Relaxed crystal structures

NbSeBr (R3m), relaxed in r2SCAN:
{"group": "R3m", "cell": {"a": 7.547, "c": 17.776}, "sites": [["Nb", "3a", 0, 0, 0], ["Nb", "9b", 0.1395, 0.8605, 0.8749], ["Se", "3a", 0, 0, 0.7752], ["Se", "9b", 0.1515, 0.8485, 0.6146], ["Br", "3a", 0, 0, 0.2792], ["Br", "9b", 0.1565, 0.8435, 0.1153]]}

VSeBr (Pmmn), relaxed in r2SCAN:
{"group": "Pmmn", "origin": 2, "cell": {"a": 5.159, "b": 3.541, "c": 8.262}, "sites": [["V", "2b", 0.25, 0.75, 0.131], ["Se", "2a", 0.25, 0.25, 0.9107], ["Br", "2a", 0.25, 0.25, 0.3513]]}

VOF (P41212), relaxed in r2SCAN:
{"group": "P4_12_12", "cell": {"a": 4.63, "c": 6.105}, "sites": [["V", "4a", 0.0306, 0.0306, 0], ["O", "4a", 0.3174, 0.3174, 0], ["F", "4a", 0.7093, 0.7093, 0]]}

VOF (Pna21), relaxed in r2SCAN:
{"group": "Pna2_1", "cell": {"a": 5.128, "b": 5.538, "c": 4.527}, "sites": [["V", "4a", 0.2847, 0.8977, 0.985], ["O", "4a", 0.4001, 0.1308, 0.2849], ["F", "4a", 0.0634, 0.1329, 0.7425]]}

VOF (Pca21), relaxed in r2SCAN:
{"group": "Pca2_1", "cell": {"a": 5.59, "b": 4.535, "c": 5.079}, "sites": [["V", "4a", 0.899, 0.7893, 0.25], ["O", "4a", 0.1295, 0.0227, 0.4121], ["F", "4a", 0.1345, 0.4866, 0.0793]]}

VOF (P21/c), relaxed in r2SCAN:
{"group": "P2_1/c", "cell": {"a": 5.045, "b": 4.863, "c": 5.037, "beta": 102.05}, "sites": [["V", "4e", 0.3052, 0.0336, 0.2057], ["O", "4e", 0.4555, 0.7527, 0.4902], ["F", "4e", 0.0476, 0.2992, 0.3652]]}

VOF (P21/c), relaxed in r2SCAN:
{"group": "P2_1/c", "cell": {"a": 5.133, "b": 4.528, "c": 5.564, "beta": 91.1}, "sites": [["V", "4e", 0.2755, 0.0235, 0.1503], ["O", "4e", 0.4121, 0.2819, 0.3782], ["F", "4e", 0.0822, 0.742, 0.3877]]}

VOF (Pnma), relaxed in r2SCAN:
{"group": "Pnma", "cell": {"a": 9.557, "b": 3.075, "c": 4.814}, "sites": [["V", "4c", 0.1543, 0.25, 1.0072], ["O", "4c", 0.774, 0.25, 0.1892], ["F", "4c", 0.9643, 0.25, 0.8049]]}

VOBr (Pmmn), relaxed in r2SCAN:
{"group": "Pmmn", "origin": 2, "cell": {"a": 3.763, "b": 3.419, "c": 8.695}, "sites": [["V", "2b", 0.25, 0.75, 0.1028], ["O", "2a", 0.25, 0.25, 0.9603], ["Br", "2a", 0.25, 0.25, 0.3156]]}
